Relaxed point defects in Fe5Ga (Cmmm)

Each is one defect in a periodic cell, named by the atoms that it adds and removes. Nearby atoms may have rearranged, and its site needn't be the most stable one. Unless it was free, the lattice is the bulk crystal's, which may come from another functional.

One Fe vacancy (Fe59Ga12, net moment 154.1 μB), relaxed in r2SCAN:
71
Lattice="5.9673 -5.951 -6.1267 -5.9673 -5.951 -6.1267 -5.9673 5.951 -6.1267" pbc="T T T"
Fe -7.942 -3.939 -15.353
Fe -3.993 -3.939 -15.353
Fe -1.992 -7.889 -13.802
Ga -3.972 -5.951 -13.791
Fe -5.967 -4.008 -13.785
Fe -1.992 -4.013 -13.802
Fe -7.949 -1.961 -13.783
Fe -3.985 -1.961 -13.783
Fe -2.016 -9.811 -12.253
Fe -1.977 -5.951 -12.253
Fe -7.957 -3.927 -12.253
Fe -3.978 -3.927 -12.253
Fe -2.016 -2.091 -12.253
Fe -5.967 -2.046 -12.253
Fe 0 -9.968 -10.77
Fe 0 -1.934 -10.77
Ga -10.07 0 -10.831
Ga -1.865 0 -10.831
Fe -1.992 -7.889 -10.705
Ga -3.972 -5.951 -10.716
Ga 0 -5.951 -10.687
Fe -5.967 -4.008 -10.722
Fe -1.992 -4.013 -10.705
Fe -7.949 -1.961 -10.724
Fe -3.985 -1.961 -10.724
Ga -5.967 0 -10.742
Fe 0 -7.993 -9.177
Fe -7.942 -3.939 -9.154
Fe -3.993 -3.939 -9.154
Fe 0 -3.909 -9.177
Fe -5.967 -2.042 -9.203
Fe -1.974 -2.012 -9.226
Fe 1.974 -2.012 -9.226
Fe -7.984 0 -9.233
Fe -3.951 0 -9.233
Fe 0 0 -9.171
Fe -5.967 2.042 -9.203
Fe -2.016 -5.951 -9.148
Fe 2.016 -5.951 -9.148
Fe -1.982 -3.99 -7.656
Fe 1.982 -3.99 -7.656
Fe -3.975 -1.938 -7.675
Fe 0 -1.943 -7.658
Ga -5.967 0 -7.693
Ga -1.996 0 -7.664
Fe -3.975 1.938 -7.675
Ga 0 -5.951 -7.639
Fe -5.967 -4.017 -7.61
Fe -5.967 4.017 -7.61
Ga -4.103 -5.951 -7.55
Ga 4.103 -5.951 -7.55
Fe -2.028 -5.951 -6.127
Fe 2.028 -5.951 -6.127
Fe -3.952 -3.86 -6.127
Fe 0 -3.905 -6.127
Fe -5.967 -2.026 -6.127
Fe -1.989 -2.024 -6.127
Fe 1.989 -2.024 -6.127
Fe -3.99 0 -6.127
Fe 0 0 -6.127
Fe -5.967 2.026 -6.127
Fe -3.952 3.86 -6.127
Fe -1.982 -3.99 -4.598
Fe 1.982 -3.99 -4.598
Fe -3.975 -1.938 -4.578
Fe 0 -1.943 -4.595
Ga -1.996 0 -4.589
Fe -3.975 1.938 -4.578
Fe 0 0 -3.082
Fe -1.974 -2.012 -3.027
Fe 1.974 -2.012 -3.027

One Ga vacancy (Fe60Ga11, net moment 156.8 μB), relaxed in r2SCAN:
71
Lattice="5.9673 -5.951 -6.1267 -5.9673 -5.951 -6.1267 -5.9673 5.951 -6.1267" pbc="T T T"
Fe -5.926 -5.951 -18.291
Fe -5.904 -5.951 -15.362
Fe -3.998 -3.861 -15.354
Fe -7.959 -3.893 -15.318
Ga -3.804 -5.951 -14
Fe -1.979 -7.881 -13.851
Fe -1.979 -4.022 -13.851
Fe -5.963 -3.989 -13.814
Fe -7.951 -1.943 -13.758
Fe -3.975 -1.945 -13.765
Fe -3.958 -7.941 -12.31
Fe -5.91 -5.951 -12.323
Fe -3.958 -3.961 -12.31
Fe -7.941 -3.923 -12.277
Fe -1.995 -9.848 -12.239
Fe -1.996 -5.951 -12.245
Fe -1.995 -2.055 -12.239
Fe -5.967 -2.022 -12.211
Fe -7.951 0 -12.226
Fe -4.002 0 -12.212
Fe -0.016 -9.918 -10.718
Fe -1.989 -7.882 -10.719
Ga -3.981 -5.951 -10.725
Ga 0.01 -5.951 -10.728
Fe -5.952 -4.024 -10.738
Fe -1.989 -4.02 -10.719
Fe -3.965 -1.971 -10.718
Fe -0.016 -1.985 -10.718
Fe -7.941 -1.944 -10.669
Ga -1.998 0 -10.702
Fe -9.845 0 -10.647
Ga -6.082 0 -10.603
Fe 0.002 -7.96 -9.181
Fe -5.958 -5.951 -9.167
Fe -1.995 -5.951 -9.176
Fe 2.007 -5.951 -9.174
Fe -7.942 -3.937 -9.177
Fe -3.973 -3.945 -9.171
Fe 0.002 -3.942 -9.181
Fe -5.922 -2.1 -9.186
Fe -1.992 -2.059 -9.191
Fe 1.97 -2.09 -9.227
Fe -4.007 0 -9.187
Fe -5.922 2.1 -9.186
Ga -6.081 0 -7.767
Fe -3.963 -1.966 -7.658
Fe 0.004 -1.963 -7.687
Ga -1.959 0 -7.704
Fe -3.963 1.966 -7.658
Ga -3.973 -5.951 -7.587
Ga -0.006 -5.951 -7.63
Ga 4.002 -5.951 -7.598
Fe -5.958 -4.012 -7.618
Fe -1.983 -4.008 -7.631
Fe 1.992 -4.006 -7.638
Fe -5.958 4.012 -7.618
Fe -5.981 -2.003 -6.166
Fe -3.986 0 -6.175
Fe -5.981 2.002 -6.166
Fe -3.961 -3.928 -6.062
Fe 0.001 -3.929 -6.085
Fe -1.973 -2.029 -6.15
Fe -3.961 3.928 -6.062
Fe 2.002 -3.98 -4.591
Fe -3.97 -1.923 -4.612
Fe 0.016 -1.927 -4.612
Ga -1.967 0 -4.626
Fe -3.97 1.922 -4.612
Fe -1.974 -4.007 -4.543
Fe -1.975 -2.015 -3.05
Fe 1.995 -2.007 -3.044
